Relaxed crystal structures

KZnSb2 (P4/nmm), relaxed in PBE:
{"group": "P4/nmm", "origin": 2, "cell": {"a": 4.275, "c": 13.865}, "sites": [["K", "2c", 0.25, 0.25, 0.2732], ["Zn", "2a", 0.75, 0.25, 0], ["Sb", "2b", 0.75, 0.25, 0.5], ["Sb", "2c", 0.25, 0.25, 0.8745]]}

CsZnSb2 (P4/nmm), relaxed in PBE:
{"group": "P4/nmm", "origin": 2, "cell": {"a": 4.32, "c": 15.211}, "sites": [["Cs", "2c", 0.25, 0.25, 0.2712], ["Zn", "2a", 0.75, 0.25, 0], ["Sb", "2b", 0.75, 0.25, 0.5], ["Sb", "2c", 0.25, 0.25, 0.8878]]}

CsZnSbAs (P4/nmm), relaxed in PBE:
{"group": "P4/nmm", "origin": 2, "cell": {"a": 4.229, "c": 14.471}, "sites": [["Cs", "2c", 0.25, 0.25, 0.2505], ["Zn", "2a", 0.75, 0.25, 0], ["Sb", "2b", 0.75, 0.25, 0.5], ["As", "2c", 0.25, 0.25, 0.8959]]}

CsZnSbTe (P4/nmm), relaxed in PBE:
{"group": "P4/nmm", "origin": 2, "cell": {"a": 4.579, "c": 14.462}, "sites": [["Cs", "2c", 0.25, 0.25, 0.2799], ["Zn", "2a", 0.75, 0.25, 0], ["Sb", "2b", 0.75, 0.25, 0.5], ["Te", "2c", 0.25, 0.25, 0.8956]]}
